Relaxed structures: Fd-3m PrPt2(100) on P63/mmc Co(10-10)

2 cells of PrPt2(100) on 6 of Co(10-10), with [010] along [1-210]; the film is strained by +3.0% and −4.8% in the plane and +1.7% along its normal. The learned potential PET-MAD placed the film on the substrate, for up to three pairs of terminations. DFT then relaxed up to 6 Å on each side of the interface, with the rest of the substrate held and the rest of the film rigid, and the same atoms of each slab alone.

The interface (72 Co, 12 Pr and 24 Pt atoms), relaxed in r2SCAN+rVV10:
108
Lattice="7.3988 0 0 0 8.0053 0 0 0 38.4" pbc="T T F"
Co 1.233 3.002 7.103
Co 3.699 3.002 7.103
Co 6.166 3.002 7.103
Co 1.233 7.005 7.103
Co 3.699 7.005 7.103
Co 6.166 7.005 7.103
Co 0 1.001 7.814
Co 2.466 1.001 7.814
Co 4.933 1.001 7.814
Co 0 5.003 7.814
Co 2.466 5.003 7.814
Co 4.933 5.003 7.814
Co 0 3.002 9.238
Co 2.466 3.002 9.238
Co 4.933 3.002 9.238
Co 0 7.005 9.238
Co 2.466 7.005 9.238
Co 4.933 7.005 9.238
Co 1.233 1.001 9.95
Co 3.699 1.001 9.95
Co 6.166 1.001 9.95
Co 1.233 5.003 9.95
Co 3.699 5.003 9.95
Co 6.166 5.003 9.95
Co 1.233 3.002 11.374
Co 3.699 3.002 11.374
Co 6.166 3.002 11.374
Co 1.233 7.005 11.374
Co 3.699 7.005 11.374
Co 6.166 7.005 11.374
Co 0 1.001 12.086
Co 2.466 1.001 12.086
Co 4.933 1.001 12.086
Co 0 5.003 12.086
Co 2.466 5.003 12.086
Co 4.933 5.003 12.086
Co 0.001 3.004 13.511
Co 2.469 3.001 13.513
Co 4.934 3.004 13.516
Co 2.464 7.002 13.511
Co 4.93 7.003 13.516
Co 7.396 7.005 13.512
Co 1.233 1.001 14.218
Co 3.697 1.002 14.21
Co 6.168 0.999 14.211
Co 1.233 5.004 14.219
Co 3.702 5.004 14.219
Co 6.163 5.003 14.22
Co 1.242 3.019 15.653
Co 3.71 2.993 15.672
Co 6.171 2.997 15.663
Co 1.222 6.987 15.653
Co 3.694 7.01 15.663
Co 6.155 7.014 15.672
Co 0.011 0.981 16.34
Co 2.453 1.02 16.337
Co 4.932 1.001 16.322
Co 2.48 4.972 16.346
Co 7.384 5.036 16.349
Co 4.933 5.003 16.355
Co 0.053 3.026 17.745
Co 2.412 6.981 17.745
Co 4.953 3.046 17.825
Co 4.912 6.962 17.823
Co 2.505 2.968 17.868
Co 7.36 7.039 17.874
Co 3.707 0.871 18.365
Co 6.155 1.132 18.369
Co 1.234 5.001 18.39
Co 1.234 1.001 18.46
Co 3.72 4.992 18.504
Co 6.144 5.017 18.513
Pt 4.12 2.183 20.338
Pt 5.768 7.804 20.333
Pt 2.26 4.035 20.417
Pt 0.224 5.952 20.426
Pr 6.925 2.879 20.797
Pr 2.956 7.112 20.794
Pt 0.292 0.01 22.276
Pt 2.192 1.98 22.279
Pt 4.029 4.016 22.404
Pt 5.849 5.985 22.411
Pr 4.939 0.993 23.084
Pr 1.239 4.996 23.174
Pt 0.319 1.995 24.242
Pt 2.17 7.981 24.231
Pt 5.865 3.985 24.307
Pt 4.022 5.99 24.317
Pr 3.086 2.97 25.175
Pr 6.781 7.024 25.178
Pt 5.856 1.989 26.209
Pt 0.338 3.965 26.215
Pt 2.157 5.991 26.209
Pt 4.037 7.968 26.215
Pr 1.254 0.964 27.168
Pr 4.953 4.966 27.168
Pt 3.931 1.958 28.172
Pt 0.231 5.96 28.172
Pt 5.875 0.075 28.268
Pt 2.176 4.077 28.268
Pr 6.786 2.91 29.153
Pr 3.087 6.913 29.153
Pt 1.99 2.063 30.144
Pt 5.689 6.066 30.144
Pt 4.178 3.9 30.176
Pt 0.478 7.903 30.176
Pr 4.431 1.323 31.209
Pr 0.731 5.326 31.209

The strained slab of Fd-3m PrPt2(100) alone (12 Pr and 24 Pt atoms), relaxed in r2SCAN+rVV10:
36
Lattice="7.3988 0 0 0 8.0053 0 0 0 24" pbc="T T F"
Pt 5.792 0.012 6.694
Pt 4.058 2.03 6.678
Pt 2.091 4.013 6.694
Pt 0.36 6.034 6.679
Pr 6.775 3.008 7.239
Pr 3.075 7.014 7.239
Pt 0.281 0.016 8.533
Pt 2.185 1.998 8.535
Pt 3.981 4.019 8.532
Pt 5.884 6 8.533
Pr 4.926 1.01 9.406
Pr 1.227 5.013 9.406
Pt 0.331 2.004 10.441
Pt 5.843 3.996 10.431
Pt 4.03 6.006 10.441
Pt 2.144 7.998 10.432
Pr 3.074 3.011 11.448
Pr 6.773 7.014 11.448
Pt 5.854 1.995 12.389
Pt 0.336 3.971 12.395
Pt 2.155 5.997 12.389
Pt 4.035 7.974 12.395
Pr 1.251 0.97 13.348
Pr 4.951 4.972 13.348
Pt 5.873 0.081 14.448
Pt 3.928 1.964 14.351
Pt 2.174 4.083 14.448
Pt 0.229 5.966 14.351
Pr 6.784 2.917 15.333
Pr 3.084 6.919 15.333
Pt 1.987 2.07 16.324
Pt 5.687 6.072 16.324
Pt 4.175 3.906 16.356
Pt 0.476 7.909 16.356
Pr 4.428 1.329 17.389
Pr 0.729 5.332 17.389

The interface (72 Co, 12 Pr and 24 Pt atoms), relaxed in r2SCAN+rVV10:
108
Lattice="7.3988 0 0 0 8.0053 0 0 0 38.4" pbc="T T F"
Co 1.233 3.002 7.105
Co 3.699 3.002 7.105
Co 6.166 3.002 7.105
Co 1.233 7.005 7.105
Co 3.699 7.005 7.105
Co 6.166 7.005 7.105
Co 0 1.001 7.817
Co 2.466 1.001 7.817
Co 4.933 1.001 7.817
Co 0 5.003 7.817
Co 2.466 5.003 7.817
Co 4.933 5.003 7.817
Co 0 3.002 9.241
Co 2.466 3.002 9.241
Co 4.933 3.002 9.241
Co 0 7.005 9.241
Co 2.466 7.005 9.241
Co 4.933 7.005 9.241
Co 1.233 1.001 9.953
Co 3.699 1.001 9.953
Co 6.166 1.001 9.953
Co 1.233 5.003 9.953
Co 3.699 5.003 9.953
Co 6.166 5.003 9.953
Co 1.233 3.002 11.377
Co 3.699 3.002 11.377
Co 6.166 3.002 11.377
Co 1.233 7.005 11.377
Co 3.699 7.005 11.377
Co 6.166 7.005 11.377
Co 0 1.001 12.089
Co 2.466 1.001 12.089
Co 4.933 1.001 12.089
Co 0 5.003 12.089
Co 2.466 5.003 12.089
Co 4.933 5.003 12.089
Co 0.008 3.008 13.494
Co 2.493 3.006 13.505
Co 4.932 2.999 13.506
Co 0 7.004 13.506
Co 2.472 7.003 13.514
Co 4.928 7.009 13.513
Co 1.233 1.014 14.208
Co 3.705 0.992 14.236
Co 6.156 1.002 14.217
Co 1.235 4.994 14.213
Co 3.707 5.003 14.222
Co 6.18 5.006 14.21
Co 1.303 2.976 15.618
Co 6.169 3.002 15.605
Co 1.233 7.04 15.613
Co 6.145 7.019 15.646
Co 3.722 3.015 15.685
Co 3.69 6.98 15.683
Co 2.504 0.983 16.347
Co 7.347 0.974 16.332
Co 2.428 4.998 16.342
Co 5.007 4.989 16.333
Co 0.046 5.069 16.408
Co 4.896 0.991 16.451
Co 0.1 3.083 17.585
Co 5.096 2.979 17.805
Co 2.357 7.01 17.799
Co 4.942 6.992 17.824
Co 7.352 7.019 17.781
Co 2.571 2.973 17.898
Co 3.716 4.964 18.222
Co 1.208 1.102 18.283
Co 6.308 5.003 18.533
Co 6.063 0.977 18.583
Co 3.601 0.906 18.791
Co 1.36 4.95 18.859
Pt 7.277 2.734 19.966
Pt 3.492 6.572 20.052
Pr 4.424 3.526 20.59
Pr 0.77 7.554 20.611
Pt 3.652 0.758 21.595
Pt 7.353 4.785 21.609
Pt 1.694 2.671 21.839
Pt 5.407 6.685 21.844
Pr 6.363 1.573 22.648
Pr 2.667 5.553 22.693
Pt 1.906 0.596 23.678
Pt 3.701 2.637 23.672
Pt 5.612 4.592 23.676
Pt 0 6.65 23.679
Pr 0.907 3.585 24.642
Pr 4.616 7.595 24.64
Pt 0.019 0.615 25.621
Pt 5.568 2.616 25.616
Pt 3.718 4.618 25.621
Pt 1.869 6.619 25.616
Pr 2.773 1.601 26.631
Pr 6.472 5.603 26.631
Pt 5.566 0.64 27.603
Pt 0.024 2.62 27.626
Pt 1.866 4.642 27.603
Pt 3.723 6.623 27.626
Pr 4.573 3.601 28.606
Pr 0.874 7.603 28.606
Pt 3.732 0.684 29.553
Pt 1.919 2.672 29.588
Pt 0.033 4.686 29.553
Pt 5.619 6.674 29.588
Pr 6.282 1.521 30.846
Pr 2.582 5.524 30.846
Pt 1.583 0.411 31.141
Pt 5.283 4.414 31.141

The strained slab of Fd-3m PrPt2(100) alone (12 Pr and 24 Pt atoms), relaxed in r2SCAN+rVV10:
36
Lattice="7.3988 0 0 0 8.0053 0 0 0 25.6" pbc="T T F"
Pt 7.22 2.413 7.359
Pt 3.518 6.418 7.359
Pr 0.876 7.538 7.749
Pr 4.58 3.539 7.753
Pt 3.871 0.662 8.862
Pt 1.944 2.655 8.926
Pt 0.171 4.665 8.861
Pt 5.642 6.657 8.926
Pr 6.503 1.528 9.906
Pr 2.803 5.532 9.906
Pt 1.94 0.523 10.754
Pt 5.64 4.525 10.754
Pt 3.757 2.546 10.88
Pt 0.057 6.549 10.88
Pr 1.015 3.544 11.87
Pr 4.714 7.547 11.87
Pt 0.125 0.566 12.795
Pt 5.674 2.566 12.79
Pt 3.825 4.568 12.795
Pt 1.975 6.569 12.79
Pr 2.879 1.551 13.805
Pr 6.579 5.553 13.805
Pt 5.672 0.59 14.777
Pt 0.13 2.57 14.8
Pt 1.973 4.593 14.777
Pt 3.83 6.573 14.8
Pr 4.68 3.551 15.78
Pr 0.98 7.554 15.78
Pt 3.839 0.634 16.727
Pt 0.139 4.637 16.727
Pt 2.026 2.622 16.762
Pt 5.725 6.625 16.762
Pr 6.388 1.472 18.02
Pr 2.689 5.474 18.02
Pt 1.69 0.361 18.315
Pt 5.389 4.364 18.315

The interface (72 Co, 12 Pr and 24 Pt atoms), relaxed in r2SCAN+rVV10:
108
Lattice="7.3988 0 0 0 8.0053 0 0 0 38.4" pbc="T T F"
Co 1.233 3.002 7.481
Co 3.699 3.002 7.481
Co 6.166 3.002 7.481
Co 1.233 7.005 7.481
Co 3.699 7.005 7.481
Co 6.166 7.005 7.481
Co 0 1.001 8.193
Co 2.466 1.001 8.193
Co 4.933 1.001 8.193
Co 0 5.003 8.193
Co 2.466 5.003 8.193
Co 4.933 5.003 8.193
Co 0 3.002 9.617
Co 2.466 3.002 9.617
Co 4.933 3.002 9.617
Co 0 7.005 9.617
Co 2.466 7.005 9.617
Co 4.933 7.005 9.617
Co 1.233 1.001 10.329
Co 3.699 1.001 10.329
Co 6.166 1.001 10.329
Co 1.233 5.003 10.329
Co 3.699 5.003 10.329
Co 6.166 5.003 10.329
Co 1.233 3.002 11.753
Co 3.699 3.002 11.753
Co 6.166 3.002 11.753
Co 1.233 7.005 11.753
Co 3.699 7.005 11.753
Co 6.166 7.005 11.753
Co 0 1.001 12.465
Co 2.466 1.001 12.465
Co 4.933 1.001 12.465
Co 0 5.003 12.465
Co 2.466 5.003 12.465
Co 4.933 5.003 12.465
Co 0.001 3.001 13.881
Co 2.46 3.003 13.88
Co 4.931 3.006 13.872
Co 2.47 7.003 13.879
Co 4.929 7.005 13.879
Co 7.397 7.001 13.871
Co 1.227 1.011 14.585
Co 3.704 0.99 14.587
Co 6.163 1 14.589
Co 1.23 4.988 14.598
Co 3.702 5.017 14.598
Co 6.164 5.003 14.61
Co 3.684 3.01 15.974
Co 6.18 3.007 16
Co 1.242 6.996 15.972
Co 6.146 6.998 16.001
Co 1.226 2.997 16.07
Co 3.702 7.008 16.063
Co 2.464 1 16.671
Co 4.944 0.971 16.737
Co 7.379 1.026 16.725
Co 2.467 5 16.723
Co 0.007 4.963 16.762
Co 4.922 5.042 16.768
Co 4.96 3.009 17.987
Co 7.357 6.996 17.991
Co 2.407 6.981 18.133
Co 2.523 3.02 18.154
Co 7.342 2.996 18.359
Co 4.971 7.011 18.356
Co 1.261 1.105 18.75
Co 3.641 0.894 18.765
Co 6.171 5.01 18.847
Co 6.164 0.99 18.925
Co 1.295 4.853 18.929
Co 3.643 5.15 18.945
Pr 4.445 2.952 20.567
Pr 0.582 7.042 20.568
Pt 3.547 0.003 21.139
Pt 1.503 1.98 21.121
Pt 7.229 4.062 21.088
Pt 5.186 5.92 21.103
Pr 2.506 4.988 22.148
Pr 6.216 0.995 22.347
Pt 3.359 2.026 23.195
Pt 5.362 3.969 23.207
Pt 7.067 6.016 23.204
Pt 1.672 7.96 23.193
Pr 0.681 3.018 24.185
Pr 4.348 6.963 24.186
Pt 7.166 0.011 25.15
Pt 3.462 4.017 25.145
Pt 1.566 5.965 25.143
Pt 5.263 1.968 25.151
Pr 2.516 0.988 26.128
Pr 6.215 4.991 26.128
Pt 7.129 1.996 27.105
Pt 1.601 3.989 27.107
Pt 3.429 5.998 27.105
Pt 5.301 7.992 27.107
Pr 4.363 2.995 28.211
Pr 0.664 6.997 28.211
Pt 1.58 1.986 29.028
Pt 7.156 3.982 29.039
Pt 5.279 5.989 29.028
Pt 3.456 7.984 29.039
Pr 6.215 1 30.641
Pr 2.516 5.003 30.641
Pt 3.502 2.006 30.9
Pt 5.229 3.975 30.905
Pt 7.202 6.008 30.9
Pt 1.529 7.978 30.905

The strained slab of Fd-3m PrPt2(100) alone (12 Pr and 24 Pt atoms), relaxed in r2SCAN+rVV10:
36
Lattice="7.3988 0 0 0 8.0053 0 0 0 25.6" pbc="T T F"
Pr 2.614 0.122 6.85
Pr 4.626 2.95 8.367
Pt 1.82 2.016 8.822
Pr 6.932 0.144 9.035
Pt 3.829 0.155 9.209
Pt 7.237 3.739 9.198
Pt 5.104 5.81 9.152
Pr 2.319 5.219 9.861
Pt 7.145 6.01 11.036
Pt 1.709 8.002 11.04
Pt 3.408 2.16 11.055
Pt 5.317 4.02 11.159
Pr 0.55 2.781 11.847
Pr 4.511 7.116 11.915
Pt 7.182 0.019 13
Pt 3.412 4.034 13.014
Pt 1.599 5.979 12.988
Pt 5.216 1.978 13.053
Pr 2.516 0.991 13.967
Pr 6.215 4.993 13.967
Pt 7.129 1.998 14.944
Pt 1.602 3.991 14.945
Pt 3.43 6 14.944
Pt 5.301 7.994 14.945
Pr 4.364 2.997 16.05
Pr 0.664 7 16.05
Pt 1.58 1.989 16.867
Pt 7.156 3.984 16.878
Pt 5.279 5.991 16.867
Pt 3.457 7.987 16.878
Pr 6.215 1.002 18.48
Pr 2.516 5.005 18.48
Pt 3.502 2.008 18.739
Pt 5.229 3.978 18.743
Pt 7.202 6.011 18.739
Pt 1.53 7.98 18.743
